Relaxed structures from a DFT study of the gas-phase protolysis Ir(MeCp)(chd) + CH3OH → Ir(CH3O)(chd) + MeCpH; MeCpH: 1-methylcyclopentadiene, chd: 1,3-cyclohexadiene

They can include metastable forms and fragments. Learned potentials proposed many of the starting structures.

A free molecule (6 C and 8 H atoms, singlet), relaxed in ωB97X-D3(BJ):
14
pbc="F F F"
C -1.315 -1.379 -0.61
H -0.901 -2.382 -0.41
H -1.597 -1.333 -1.673
H -2.236 -1.285 -0.009
C -0.329 -0.305 -0.265
C 0.201 0.637 -1.075
H -0.019 0.758 -2.139
C 1.128 1.487 -0.306
H 1.691 2.326 -0.722
C 1.163 1.062 0.973
H 1.755 1.486 1.786
C 0.241 -0.118 1.121
H -0.557 0.07 1.864
H 0.776 -1.023 1.464

The products' complex (13 C, 19 H, 1 Ir and 1 O atoms, singlet), relaxed in ωB97X-D3(BJ):
34
pbc="F F F"
Ir -0.061 0.848 0.164
C 0.967 -3.222 -2.346
H 1.592 -3.544 -1.495
H 0.094 -3.889 -2.398
H 1.57 -3.37 -3.258
C 0.552 -1.79 -2.199
C 1.551 -0.651 -2.163
H 2.032 -0.539 -3.153
C 0.694 0.567 -1.887
H 1.027 1.574 -2.144
C -0.653 0.174 -1.882
H -1.487 0.839 -2.113
C -0.695 -1.296 -2.072
H -1.613 -1.889 -2.085
C 1.276 0.266 1.672
H 2.34 0.499 1.582
C 0.73 -0.911 1.062
H 1.349 -1.609 0.497
C -0.699 -0.946 1.061
H -1.153 -1.707 0.42
C -1.513 -0.569 2.289
H -1.653 -1.459 2.928
H -2.518 -0.269 1.95
C -0.842 0.583 3.061
H -1.571 1.379 3.276
H -0.465 0.235 4.039
C 0.308 1.166 2.244
H 0.695 2.129 2.593
C -0.853 3.668 0.392
H 0.047 3.992 0.949
H -1.216 4.532 -0.194
H -1.633 3.412 1.133
O -0.57 2.604 -0.483
H 2.368 -0.808 -1.44
